Relaxed structures from a DFT study of Si3N4 (P63/m); β-Si3N4-type structure, in uniaxial strain normal to (0001)

They can include metastable forms, forms that only their symmetry keeps from distorting, and reference structures, such as a clean host or a free molecule. Many lattices were held, and may come from another functional.

The crystal (Si3N4), relaxed in r2SCAN with its uniaxial tensile strain held at 1.2% and no other strain:
{"group": "P6_3/m", "cell": {"a": 7.603, "c": 2.939}, "sites": [["N", "2c", "1/3", "2/3", 0.25], ["N", "6h", 0.0324, 0.702, 0.75], ["Si", "6h", 0.1756, 0.77, 0.25]]}

The crystal (Si3N4), relaxed in r2SCAN with its uniaxial tensile strain held at 3% and no other strain:
{"group": "P6_3/m", "cell": {"a": 7.603, "c": 2.992}, "sites": [["N", "2c", "1/3", "2/3", 0.25], ["N", "6h", 0.0345, 0.7039, 0.75], ["Si", "6h", 0.176, 0.7712, 0.25]]}

The crystal (Si3N4), relaxed in r2SCAN with its uniaxial tensile strain held at 6% and no other strain:
{"group": "P6_3/m", "cell": {"a": 7.603, "c": 3.079}, "sites": [["N", "2c", "1/3", "2/3", 0.25], ["N", "6h", 0.0371, 0.7066, 0.75], ["Si", "6h", 0.1765, 0.773, 0.25]]}

The crystal (Si3N4), relaxed in r2SCAN with its uniaxial tensile strain held at 9% and no other strain:
{"group": "P6_3/m", "cell": {"a": 7.603, "c": 3.166}, "sites": [["N", "2c", "1/3", "2/3", 0.25], ["N", "6h", 0.0408, 0.7099, 0.75], ["Si", "6h", 0.1786, 0.7761, 0.25]]}

The crystal (Si3N4), relaxed in r2SCAN with its uniaxial tensile strain held at 12% and no other strain:
{"group": "P6_3/m", "cell": {"a": 7.603, "c": 3.253}, "sites": [["N", "2c", "1/3", "2/3", 0.25], ["N", "6h", 0.0423, 0.7123, 0.75], ["Si", "6h", 0.1788, 0.7777, 0.25]]}

The crystal (Si3N4), relaxed in r2SCAN with its uniaxial tensile strain held at 15% and no other strain:
{"group": "P6_3/m", "cell": {"a": 7.603, "c": 3.34}, "sites": [["N", "2c", "1/3", "2/3", 0.25], ["N", "6h", 0.0453, 0.7152, 0.75], ["Si", "6h", 0.1808, 0.7806, 0.25]]}

The crystal (Si3N4), relaxed in r2SCAN with its uniaxial tensile strain held at 18% and no other strain:
{"group": "P6_3/m", "cell": {"a": 7.603, "c": 3.427}, "sites": [["N", "2c", "1/3", "2/3", 0.25], ["N", "6h", 0.0471, 0.7177, 0.75], ["Si", "6h", 0.182, 0.7828, 0.25]]}

The crystal (Si3N4), relaxed in r2SCAN with its uniaxial tensile strain held at 21% and no other strain:
{"group": "P6_3/m", "cell": {"a": 7.603, "c": 3.514}, "sites": [["N", "2c", "1/3", "2/3", 0.25], ["N", "6h", 0.0501, 0.7208, 0.75], ["Si", "6h", 0.1846, 0.7862, 0.25]]}

The crystal (Si3N4), relaxed in r2SCAN with its uniaxial tensile strain held at 24% and no other strain:
{"group": "P6_3/m", "cell": {"a": 7.603, "c": 3.602}, "sites": [["N", "2c", "1/3", "2/3", 0.25], ["N", "6h", 0.0521, 0.7231, 0.75], ["Si", "6h", 0.1863, 0.7887, 0.25]]}

The crystal (Si3N4), relaxed in r2SCAN with its uniaxial tensile strain held at 30% and no other strain:
{"group": "P6_3/m", "cell": {"a": 7.603, "c": 3.776}, "sites": [["N", "2c", "1/3", "2/3", 0.25], ["N", "6h", 0.0556, 0.7273, 0.75], ["Si", "6h", 0.1895, 0.7934, 0.25]]}

The crystal (Si3N4), relaxed in r2SCAN with its uniaxial tensile strain held at 33% and no other strain:
{"group": "P6_3/m", "cell": {"a": 7.603, "c": 3.863}, "sites": [["N", "2c", "1/3", "2/3", 0.25], ["N", "6h", 0.0573, 0.7291, 0.75], ["Si", "6h", 0.1912, 0.7957, 0.25]]}

The crystal (Si3N4), relaxed in r2SCAN with its uniaxial tensile strain held at 36% and no other strain:
{"group": "P6_3/m", "cell": {"a": 7.603, "c": 3.95}, "sites": [["N", "2c", "1/3", "2/3", 0.25], ["N", "6h", 0.0587, 0.7304, 0.75], ["Si", "6h", 0.1929, 0.7978, 0.25]]}

The crystal (Si3N4), relaxed in r2SCAN with its uniaxial tensile strain held at 27% and no other strain:
{"group": "P6_3/m", "cell": {"a": 7.603, "c": 3.689}, "sites": [["N", "2c", "1/3", "2/3", 0.25], ["N", "6h", 0.0539, 0.7252, 0.75], ["Si", "6h", 0.1878, 0.791, 0.25]]}

The crystal (Si3N4), relaxed in PBEsol with its uniaxial tensile strain held at 1.2% and no other strain:
{"group": "P6_3/m", "cell": {"a": 7.629, "c": 2.946}, "sites": [["N", "2c", "1/3", "2/3", 0.25], ["N", "6h", 0.0309, 0.7008, 0.75], ["Si", "6h", 0.1741, 0.7683, 0.25]]}

The crystal (Si3N4), relaxed in PBEsol with its uniaxial tensile strain held at 3% and no other strain:
{"group": "P6_3/m", "cell": {"a": 7.629, "c": 2.999}, "sites": [["N", "2c", "1/3", "2/3", 0.25], ["N", "6h", 0.0329, 0.7027, 0.75], ["Si", "6h", 0.1745, 0.7694, 0.25]]}

The crystal (Si3N4), relaxed in PBEsol with its uniaxial tensile strain held at 6% and no other strain:
{"group": "P6_3/m", "cell": {"a": 7.629, "c": 3.086}, "sites": [["N", "2c", "1/3", "2/3", 0.25], ["N", "6h", 0.0361, 0.7057, 0.75], ["Si", "6h", 0.1753, 0.7715, 0.25]]}

The crystal (Si3N4), relaxed in PBEsol with its uniaxial tensile strain held at 9% and no other strain:
{"group": "P6_3/m", "cell": {"a": 7.629, "c": 3.173}, "sites": [["N", "2c", "1/3", "2/3", 0.25], ["N", "6h", 0.0393, 0.709, 0.75], ["Si", "6h", 0.1766, 0.7742, 0.25]]}

The crystal (Si3N4), relaxed in PBEsol with its uniaxial tensile strain held at 12% and no other strain:
{"group": "P6_3/m", "cell": {"a": 7.629, "c": 3.261}, "sites": [["N", "2c", "1/3", "2/3", 0.25], ["N", "6h", 0.0421, 0.7121, 0.75], ["Si", "6h", 0.1781, 0.7769, 0.25]]}

The crystal (Si3N4), relaxed in PBEsol with its uniaxial tensile strain held at 15% and no other strain:
{"group": "P6_3/m", "cell": {"a": 7.629, "c": 3.348}, "sites": [["N", "2c", "1/3", "2/3", 0.25], ["N", "6h", 0.0449, 0.7152, 0.75], ["Si", "6h", 0.1797, 0.7796, 0.25]]}

The crystal (Si3N4), relaxed in PBEsol with its uniaxial tensile strain held at 18% and no other strain:
{"group": "P6_3/m", "cell": {"a": 7.629, "c": 3.435}, "sites": [["N", "2c", "1/3", "2/3", 0.25], ["N", "6h", 0.0474, 0.7183, 0.75], ["Si", "6h", 0.1813, 0.7823, 0.25]]}

The crystal (Si3N4), relaxed in PBEsol with its uniaxial tensile strain held at 21% and no other strain:
{"group": "P6_3/m", "cell": {"a": 7.629, "c": 3.523}, "sites": [["N", "2c", "1/3", "2/3", 0.25], ["N", "6h", 0.0498, 0.7212, 0.75], ["Si", "6h", 0.1828, 0.7849, 0.25]]}

The crystal (Si3N4), relaxed in PBEsol with its uniaxial tensile strain held at 24% and no other strain:
{"group": "P6_3/m", "cell": {"a": 7.629, "c": 3.61}, "sites": [["N", "2c", "1/3", "2/3", 0.25], ["N", "6h", 0.0521, 0.7241, 0.75], ["Si", "6h", 0.1844, 0.7875, 0.25]]}

The crystal (Si3N4), relaxed in PBEsol with its uniaxial tensile strain held at 30% and no other strain:
{"group": "P6_3/m", "cell": {"a": 7.629, "c": 3.785}, "sites": [["N", "2c", "1/3", "2/3", 0.25], ["N", "6h", 0.056, 0.7289, 0.75], ["Si", "6h", 0.1874, 0.7923, 0.25]]}

The crystal (Si3N4), relaxed in PBEsol with its uniaxial tensile strain held at 33% and no other strain:
{"group": "P6_3/m", "cell": {"a": 7.629, "c": 3.872}, "sites": [["N", "2c", "1/3", "2/3", 0.25], ["N", "6h", 0.0576, 0.7309, 0.75], ["Si", "6h", 0.1889, 0.7945, 0.25]]}

The crystal (Si3N4), relaxed in PBEsol with its uniaxial tensile strain held at 36% and no other strain:
{"group": "P6_3/m", "cell": {"a": 7.629, "c": 3.959}, "sites": [["N", "2c", "1/3", "2/3", 0.25], ["N", "6h", 0.0591, 0.7325, 0.75], ["Si", "6h", 0.1903, 0.7965, 0.25]]}

The crystal (Si3N4), relaxed in PBEsol with its uniaxial tensile strain held at 27% and no other strain:
{"group": "P6_3/m", "cell": {"a": 7.629, "c": 3.697}, "sites": [["N", "2c", "1/3", "2/3", 0.25], ["N", "6h", 0.054, 0.7264, 0.75], ["Si", "6h", 0.1859, 0.7899, 0.25]]}

The crystal (Si3N4), relaxed in RPBE with its uniaxial tensile strain held at 1.2% and no other strain:
{"group": "P6_3/m", "cell": {"a": 7.696, "c": 2.973}, "sites": [["N", "2c", "1/3", "2/3", 0.25], ["N", "6h", 0.0327, 0.7026, 0.75], ["Si", "6h", 0.1758, 0.7703, 0.25]]}

The crystal (Si3N4), relaxed in RPBE with its uniaxial tensile strain held at 3% and no other strain:
{"group": "P6_3/m", "cell": {"a": 7.696, "c": 3.026}, "sites": [["N", "2c", "1/3", "2/3", 0.25], ["N", "6h", 0.0346, 0.7045, 0.75], ["Si", "6h", 0.1762, 0.7715, 0.25]]}

The crystal (Si3N4), relaxed in RPBE with its uniaxial tensile strain held at 6% and no other strain:
{"group": "P6_3/m", "cell": {"a": 7.696, "c": 3.115}, "sites": [["N", "2c", "1/3", "2/3", 0.25], ["N", "6h", 0.0377, 0.7073, 0.75], ["Si", "6h", 0.1772, 0.7736, 0.25]]}

The crystal (Si3N4), relaxed in RPBE with its uniaxial tensile strain held at 9% and no other strain:
{"group": "P6_3/m", "cell": {"a": 7.696, "c": 3.203}, "sites": [["N", "2c", "1/3", "2/3", 0.25], ["N", "6h", 0.0404, 0.7102, 0.75], ["Si", "6h", 0.1784, 0.7761, 0.25]]}

The crystal (Si3N4), relaxed in RPBE with its uniaxial tensile strain held at 12% and no other strain:
{"group": "P6_3/m", "cell": {"a": 7.696, "c": 3.291}, "sites": [["N", "2c", "1/3", "2/3", 0.25], ["N", "6h", 0.0432, 0.7133, 0.75], ["Si", "6h", 0.1802, 0.779, 0.25]]}

The crystal (Si3N4), relaxed in RPBE with its uniaxial tensile strain held at 15% and no other strain:
{"group": "P6_3/m", "cell": {"a": 7.696, "c": 3.379}, "sites": [["N", "2c", "1/3", "2/3", 0.25], ["N", "6h", 0.0454, 0.716, 0.75], ["Si", "6h", 0.1815, 0.7814, 0.25]]}

The crystal (Si3N4), relaxed in RPBE with its uniaxial tensile strain held at 18% and no other strain:
{"group": "P6_3/m", "cell": {"a": 7.696, "c": 3.467}, "sites": [["N", "2c", "1/3", "2/3", 0.25], ["N", "6h", 0.048, 0.7189, 0.75], ["Si", "6h", 0.1834, 0.7843, 0.25]]}

The crystal (Si3N4), relaxed in RPBE with its uniaxial tensile strain held at 21% and no other strain:
{"group": "P6_3/m", "cell": {"a": 7.696, "c": 3.555}, "sites": [["N", "2c", "1/3", "2/3", 0.25], ["N", "6h", 0.05, 0.7214, 0.75], ["Si", "6h", 0.1848, 0.7866, 0.25]]}

The crystal (Si3N4), relaxed in RPBE with its uniaxial tensile strain held at 24% and no other strain:
{"group": "P6_3/m", "cell": {"a": 7.696, "c": 3.643}, "sites": [["N", "2c", "1/3", "2/3", 0.25], ["N", "6h", 0.0521, 0.7239, 0.75], ["Si", "6h", 0.1865, 0.7892, 0.25]]}

The crystal (Si3N4), relaxed in RPBE with its uniaxial tensile strain held at 30% and no other strain:
{"group": "P6_3/m", "cell": {"a": 7.696, "c": 3.82}, "sites": [["N", "2c", "1/3", "2/3", 0.25], ["N", "6h", 0.0556, 0.7281, 0.75], ["Si", "6h", 0.1897, 0.7939, 0.25]]}

The crystal (Si3N4), relaxed in RPBE with its uniaxial tensile strain held at 33% and no other strain:
{"group": "P6_3/m", "cell": {"a": 7.696, "c": 3.908}, "sites": [["N", "2c", "1/3", "2/3", 0.25], ["N", "6h", 0.0571, 0.7296, 0.75], ["Si", "6h", 0.1912, 0.796, 0.25]]}

The crystal (Si3N4), relaxed in RPBE with its uniaxial tensile strain held at 27% and no other strain:
{"group": "P6_3/m", "cell": {"a": 7.696, "c": 3.732}, "sites": [["N", "2c", "1/3", "2/3", 0.25], ["N", "6h", 0.0539, 0.7259, 0.75], ["Si", "6h", 0.1881, 0.7915, 0.25]]}
